Relaxed crystal structures

Cs2NiO3 (Cmcm), relaxed in r2SCAN+rVV10:
{"group": "Cmcm", "cell": {"a": 13.308, "b": 6.537, "c": 5.932}, "sites": [["Cs", "8g", 0.1514, 0.2577, 0.25], ["Ni", "4c", 0, 0.8267, 0.25], ["O", "4a", 0, 0, 0], ["O", "8g", 0.1163, 0.7094, 0.25]]}

Cs6Ni2O7 (P-1), relaxed in r2SCAN+rVV10:
{"group": "P-1", "cell": {"a": 7.098, "b": 6.484, "c": 7.802, "alpha": 99.49, "beta": 102.07, "gamma": 103.4}, "sites": [["Cs", "2i", 0.2998, 0.7501, 0.0685], ["Cs", "2i", 0.161, 0.2282, 0.7332], ["Cs", "2i", 0.6696, 0.2834, 0.4469], ["Ni", "2i", 0.1676, 0.2158, 0.1981], ["O", "1a", 0, 0, 0], ["O", "2i", 0.3906, 0.3258, 0.1348], ["O", "2i", 0.0267, 0.3983, 0.2488], ["O", "2i", 0.2405, 0.0814, 0.3772]]}

Cs3NiO4 (I-42m), relaxed in r2SCAN+rVV10:
{"group": "I-42m", "cell": {"a": 7.053, "c": 7.505}, "sites": [["Ni", "2a", 0, 0, 0], ["Cs", "2b", 0, 0, 0.5], ["Cs", "4d", 0, 0.5, 0.25], ["O", "8i", 0.1461, 0.1461, 0.1328]]}

Cs3NiO4 (P21/m), relaxed in r2SCAN+rVV10:
{"group": "P2_1/m", "cell": {"a": 6.207, "b": 8.961, "c": 6.483, "beta": 99.02}, "sites": [["Cs", "2e", 0.8432, 0.25, 0.8401], ["Cs", "4f", 0.2865, 0.5082, 0.7061], ["Ni", "2e", 0.239, 0.25, 0.3021], ["O", "2e", 0.0231, 0.25, 0.4516], ["O", "2e", 0.485, 0.25, 0.4815], ["O", "4f", 0.2261, 0.0869, 0.1498]]}

Cs2KNiO4 (P21/m), relaxed in r2SCAN+rVV10:
{"group": "P2_1/m", "cell": {"a": 6.204, "b": 8.594, "c": 6.338, "beta": 103.09}, "sites": [["K", "2e", 0.8712, 0.25, 0.8275], ["Cs", "4f", 0.2931, 0.5153, 0.7232], ["Ni", "2e", 0.2315, 0.25, 0.32], ["O", "2e", 0.0301, 0.25, 0.4796], ["O", "2e", 0.4923, 0.25, 0.5047], ["O", "4f", 0.2014, 0.0805, 0.1607]]}

Cs2NaNiO4 (P21/m), relaxed in r2SCAN+rVV10:
{"group": "P2_1/m", "cell": {"a": 5.983, "b": 6.091, "c": 8.211, "beta": 92.81}, "sites": [["Ni", "2e", 0.2942, 0.25, 0.2461], ["O", "2e", 0.3054, 0.25, 0.4602], ["O", "2e", 0.5684, 0.25, 0.1771], ["O", "4f", 0.1471, 0.0166, 0.1705], ["Cs", "2e", 0.359, 0.25, 0.825], ["Na", "2e", 0.8824, 0.25, 0.03], ["Cs", "2e", 0.8026, 0.25, 0.5092]]}

Cs2Li2NiO4 (P-1), relaxed in r2SCAN+rVV10:
{"group": "P-1", "cell": {"a": 5.435, "b": 6.008, "c": 10.434, "alpha": 95.72, "beta": 88.72, "gamma": 112.57}, "sites": [["Ni", "2i", 0.7499, 0.955, 0.1862], ["O", "2i", 0.7556, 0.9883, 0.3595], ["O", "2i", 0.0917, 1.029, 0.1436], ["O", "2i", 0.6373, 0.1671, 0.1186], ["O", "2i", 0.5028, 0.6669, 0.1195], ["Li", "2i", 0.3136, 0.8796, 0.0609], ["Li", "2i", 0.3996, 0.3212, 0.0698], ["Cs", "2i", 0.0046, 0.5605, 0.2666], ["Cs", "2i", 0.3435, 0.1942, 0.3922]]}

Cs4K2Ni2O7 (P-1), relaxed in r2SCAN+rVV10:
{"group": "P-1", "cell": {"a": 7.002, "b": 6.502, "c": 7.391, "alpha": 96.38, "beta": 105.06, "gamma": 106.75}, "sites": [["Cs", "2i", 0.293, 0.7485, 0.0716], ["Cs", "2i", 0.1664, 0.2479, 0.7132], ["K", "2i", 0.6741, 0.2698, 0.445], ["Ni", "2i", 0.1868, 0.21, 0.2148], ["O", "1a", 0, 0, 0], ["O", "2i", 0.4089, 0.3356, 0.1467], ["O", "2i", 0.0452, 0.3711, 0.2908], ["O", "2i", 0.2702, 0.0587, 0.3959]]}

Cs4K2Ni2O7 (C2/m), relaxed in r2SCAN+rVV10:
{"group": "C2/m", "cell": {"a": 15.618, "b": 9.891, "c": 8.898, "beta": 153.51}, "sites": [["Cs", "4f", 0.25, 0.25, 0.5], ["Cs", "4i", 0.4296, 0, 0.191], ["K", "4h", 0, 0.1862, 0.5], ["Ni", "4i", 0.0772, 0, 0.9256], ["O", "2a", 0, 0, 0], ["O", "4i", 0.1425, 0, 0.5274], ["O", "8j", 0.2035, 0.1527, 0.0905]]}

Cs4K2Ni2O7 (P-1), relaxed in r2SCAN+rVV10:
{"group": "P-1", "cell": {"a": 6.967, "b": 6.333, "c": 7.481, "alpha": 101.19, "beta": 101.42, "gamma": 100.79}, "sites": [["Cs", "2i", 0.3195, 0.7526, 0.0847], ["K", "2i", 0.1322, 0.2122, 0.7462], ["Cs", "2i", 0.6788, 0.2882, 0.4325], ["Ni", "2i", 0.1547, 0.2254, 0.2038], ["O", "1a", 0, 0, 0], ["O", "2i", 0.3766, 0.3115, 0.1242], ["O", "2i", 0.0161, 0.4297, 0.2356], ["O", "2i", 0.2225, 0.1107, 0.4027]]}
